Relaxed structures from a DFT study of interstitial H in amorphous In-Ga-Zn oxide (In:Ga:Zn = 1:1:2)

They can include metastable forms and reference structures, such as a clean host or a free molecule. Learned potentials proposed many of the starting structures, and made any amorphous part.

A periodic cell (Ga18HIn18O90Zn36, charge -1), relaxed in HSE06:
163
Lattice="12.801 0 0 0 12.801 0 0 0 12.801" pbc="T T T"
O 1.653 3.819 0.137
In 4.15 8.429 0.093
Zn 1.384 7.453 0.294
O 3.582 0.555 0.383
O 8.771 2.022 0.508
O 6.072 2.509 0.543
O 10.358 8.739 0.538
O 8.904 11.566 0.452
Zn 3.421 4.87 0.62
O 5.51 10.086 0.612
Zn 0.382 2.228 0.681
O 2.281 9.255 0.823
Zn 0.136 4.913 0.91
O 7.197 5.051 0.891
O 11.74 3.462 1.135
O 11.087 0.422 1.219
Ga 7.625 3.311 1.244
O 0.117 11.003 1.264
Zn 5.156 1.07 1.388
Zn 9.457 7.319 1.673
Zn 11.331 9.867 1.718
O 0.661 6.494 1.771
O 7.57 7.822 1.764
O 0.882 0.896 1.934
Ga 2.632 0.526 1.958
In 10.347 2.192 1.967
O 4.774 7.75 1.996
O 4.523 4.724 2.218
Zn 6.392 9.508 2.24
In 6.151 6.143 2.355
Zn 8.928 11.71 2.362
O 2.993 11.596 2.519
Ga 12.301 12.502 2.488
O 3.686 1.825 2.71
O 8.868 3.434 2.684
In 1.571 10.047 2.706
O 5.7 12.705 2.896
O 10.569 6.492 3.003
Ga 12.346 7.016 3.11
O 12.468 8.894 3.067
O 10.768 11.299 3.086
O 7.812 10.39 3.232
Ga 4.386 3.323 3.395
O 8.448 0.484 3.542
O 11.408 1.204 3.651
Ga 4.186 8.304 3.671
Ga 4.422 11.578 3.698
O 5.14 9.881 3.816
O 0.512 11.575 3.921
O 6.101 2.697 4.023
In 9.603 4.872 4.027
O 7.499 5.553 3.962
Ga 6.703 0.902 4.08
O 2.457 8.675 4.1
O 11.572 3.962 4.531
O 5.013 6.905 4.496
O 0.329 6.411 4.633
In 11.848 10.194 4.7
Ga 12.314 2.315 4.829
Ga 8.192 9.815 4.836
In 10.043 0.191 4.853
O 3.476 4.022 4.862
O 9.952 9.191 4.892
O 1.268 1.798 4.953
Zn 6.971 3.949 5.224
O 3.497 12.131 5.174
Zn 6.741 6.708 5.322
Zn 1.604 12.568 5.274
Zn 4.241 5.567 5.733
In 1.479 7.685 5.748
O 6.207 0.293 5.779
O 8.796 3.696 5.812
O 10.111 6.171 5.831
O 7.715 8.249 5.843
Ga 2.372 2.949 5.869
O 10.99 11.58 6.026
In 12.205 5.238 6.084
Ga 9.609 7.86 6.075
O 0.136 9.19 6.169
O 11.553 1.72 6.417
O 8.956 0.705 6.505
O 7.973 10.733 6.513
Zn 4.351 0.26 6.564
O 6.087 5.273 6.556
O 3.032 6.682 6.774
O 3.573 2.073 6.925
O 1.125 3.932 6.87
Ga 7.485 12.556 6.936
Zn 9.769 2.412 7.031
O 1.001 12.165 7.08
Zn 9.296 4.978 7.177
Zn 9.898 10.547 7.286
O 0.314 6.627 7.396
Zn 11.999 12.778 7.413
Zn 6.937 9.304 7.477
Zn 0.975 10.354 7.492
O 11.121 4.283 7.668
O 10.056 8.585 7.703
Zn 12.633 2.82 7.942
Zn 3.903 7.877 7.999
Zn 1.809 5.414 8.149
Zn 11.95 7.948 8.157
O 2.532 9.381 8.265
O 5.201 9.403 8.315
Zn 6.528 5.908 8.38
O 4.347 12.681 8.462
O 8.4 5.465 8.747
O 10.554 11.635 8.734
O 7.481 12.497 8.74
O 7.332 7.942 8.805
In 3.721 2.088 8.933
O 12.355 1.144 8.992
O 9.471 2.238 8.975
O 12.745 9.523 9.05
Zn 9.251 0.267 9.283
O 4.891 6.534 9.319
In 3.779 10.812 9.263
O 2.931 4.092 9.428
Zn 11.358 5.086 9.466
In 9.166 7.52 9.627
O 2.116 6.522 9.742
O 11.167 6.95 9.742
Zn 8.555 3.756 9.839
O 12.78 3.784 9.803
Zn 6.044 0.164 9.899
Ga 11.43 10.516 9.903
In 1.725 8.492 10.012
Zn 0.788 0.22 10.214
In 5.786 8.398 10.182
O 5.232 1.878 10.313
O 2.39 1.418 10.371
In 11.171 2.281 10.421
Ga 3.623 5.691 10.531
O 10.227 9.337 10.652
O 2.118 11.497 10.704
O 3.739 8.998 10.789
O 4.937 11.57 10.842
In 1.611 3.264 10.944
O 7.007 4.054 10.874
O 10.222 4.113 10.874
O 9.899 0.577 11.143
O 12.302 11.479 11.196
H 12.563 5.819 11.329
Zn 3.475 0.047 11.414
O 7.327 9.686 11.383
O 8.583 6.883 11.536
Ga 5.636 3.091 11.612
O 12.726 1.55 11.694
O 4.33 4.396 11.725
Zn 11.41 7.965 11.666
O 0.504 8.627 11.694
Zn 6.967 5.687 11.844
O 6.925 12.775 11.848
O 5.806 7.306 11.967
Ga 6.246 11.072 12.077
O 12.182 6.099 12.168
Zn 9.241 10.034 12.161
Zn 11.467 0.002 12.261
In 1.136 10.558 12.308
Ga 8.572 0.421 12.445
O 3.018 6.575 12.396
In 10.012 5.237 12.661
Zn 7.453 8.132 12.666

A periodic cell (Ga18In18O90Zn36), relaxed in r2SCAN:
162
Lattice="12.801 0 0 0 12.801 0 0 0 12.801" pbc="T T T"
O 1.511 3.891 0.135
In 4.125 8.439 0.076
O 3.544 0.672 0.311
Zn 1.378 7.479 0.339
O 8.795 11.575 0.436
O 8.748 1.983 0.494
O 6.038 2.62 0.539
Zn 3.346 4.912 0.62
O 5.441 10.128 0.598
Zn 0.205 2.35 0.663
O 7.863 4.986 0.655
Zn 12.754 5.043 0.705
O 10.1 8.885 0.74
O 2.25 9.278 0.824
O 11.412 3.599 0.957
O 11.042 0.397 1.219
Ga 7.631 3.254 1.247
Zn 5.13 1.113 1.332
O 0.082 11.047 1.264
Zn 11.306 9.939 1.708
O 0.718 6.435 1.769
O 7.46 7.805 1.809
Ga 2.566 0.634 1.879
O 0.807 1.02 1.904
In 10.283 2.144 1.997
O 4.675 7.789 2
O 4.645 4.736 2.119
Zn 9.359 7.688 2.065
Zn 6.316 9.596 2.216
Zn 8.902 11.701 2.328
O 2.932 11.692 2.443
In 6.087 6.248 2.456
Ga 12.295 12.546 2.493
O 3.668 1.893 2.643
O 8.803 3.379 2.735
In 1.549 10.09 2.699
O 5.685 12.738 2.821
O 10.521 6.433 2.858
Ga 12.322 6.997 3.029
O 12.432 8.89 3.017
O 10.722 11.348 3.144
O 7.808 10.345 3.19
Ga 4.413 3.356 3.352
O 8.441 0.489 3.483
O 11.399 1.213 3.648
Ga 4.366 11.655 3.626
Ga 4.147 8.361 3.691
O 5.088 9.951 3.784
O 0.481 11.592 3.922
Ga 6.7 0.905 4.031
O 6.101 2.708 3.992
In 9.581 4.85 4.028
O 7.476 5.558 3.951
O 2.417 8.721 4.123
O 11.55 3.96 4.501
O 5.029 6.933 4.463
O 0.237 6.453 4.61
In 11.816 10.161 4.692
In 10.034 0.121 4.813
Ga 12.302 2.321 4.832
O 3.459 4.063 4.785
O 9.909 9.111 4.781
Ga 8.153 9.798 4.822
O 1.26 1.8 4.919
O 3.461 12.178 5.121
Zn 6.952 3.921 5.237
Zn 1.575 12.588 5.268
Zn 6.737 6.683 5.374
O 6.188 0.277 5.72
Zn 4.231 5.569 5.71
In 1.446 7.683 5.744
Ga 2.373 2.964 5.816
O 8.774 3.691 5.821
O 10.081 6.15 5.797
O 7.686 8.238 5.857
In 12.185 5.234 6.081
Ga 9.591 7.845 6.058
O 10.976 11.539 6.056
O 0.07 9.173 6.204
O 11.546 1.722 6.423
Zn 4.338 0.268 6.519
O 8.942 0.679 6.462
O 6.058 5.245 6.55
O 7.956 10.718 6.491
O 3.034 6.67 6.745
O 1.115 3.922 6.84
O 3.6 2.102 6.859
Ga 7.457 12.546 6.898
Zn 9.743 2.383 7.003
O 0.994 12.171 7.077
Zn 9.318 4.959 7.201
Zn 9.857 10.533 7.307
O 0.331 6.622 7.38
Zn 11.973 12.755 7.403
Zn 6.928 9.295 7.495
Zn 0.942 10.362 7.497
O 11.124 4.302 7.701
O 10.039 8.579 7.679
Zn 12.606 2.805 7.932
Zn 3.883 7.855 7.993
Zn 1.806 5.389 8.118
Zn 11.951 7.963 8.088
O 2.495 9.352 8.238
O 5.179 9.378 8.302
Zn 6.494 5.867 8.396
O 4.321 12.685 8.415
O 8.368 5.463 8.738
O 7.438 12.472 8.706
O 7.335 7.949 8.844
O 10.49 11.591 8.77
In 3.665 2.067 8.886
O 9.411 2.205 8.94
O 12.303 1.099 8.98
O 12.717 9.519 9.059
In 3.743 10.8 9.221
Zn 9.204 0.235 9.268
O 4.888 6.515 9.328
O 2.898 4.076 9.398
Zn 11.447 5.104 9.57
In 9.172 7.47 9.625
O 2.121 6.515 9.692
O 11.186 6.953 9.679
Zn 8.484 3.716 9.773
O 12.745 3.715 9.793
Zn 6 0.156 9.854
Ga 11.386 10.477 9.928
In 1.679 8.469 10.007
Zn 0.746 0.187 10.185
In 5.767 8.391 10.2
O 2.332 1.391 10.335
O 5.156 1.842 10.315
In 11.118 2.255 10.399
Ga 3.59 5.669 10.506
O 10.227 9.273 10.73
O 2.087 11.477 10.67
O 6.891 4.082 10.752
O 10.12 4.08 10.84
O 3.722 8.975 10.785
O 4.906 11.553 10.806
In 1.59 3.246 10.953
O 9.861 0.543 11.123
O 12.267 11.467 11.201
Zn 3.448 0.037 11.378
O 7.296 9.659 11.403
Ga 5.568 3.093 11.568
O 8.647 6.809 11.593
Zn 11.394 7.843 11.602
O 12.666 1.551 11.708
O 4.229 4.362 11.732
O 0.464 8.563 11.718
O 6.85 0.01 11.823
Zn 6.953 5.678 11.763
O 5.84 7.262 12.014
Ga 6.219 11.082 12.058
Zn 9.204 10.043 12.179
In 1.097 10.544 12.292
Zn 11.437 12.797 12.26
Ga 8.518 0.41 12.406
O 2.993 6.589 12.389
O 11.533 6.21 12.541
In 9.834 5.123 12.619
Zn 7.509 8.099 12.684
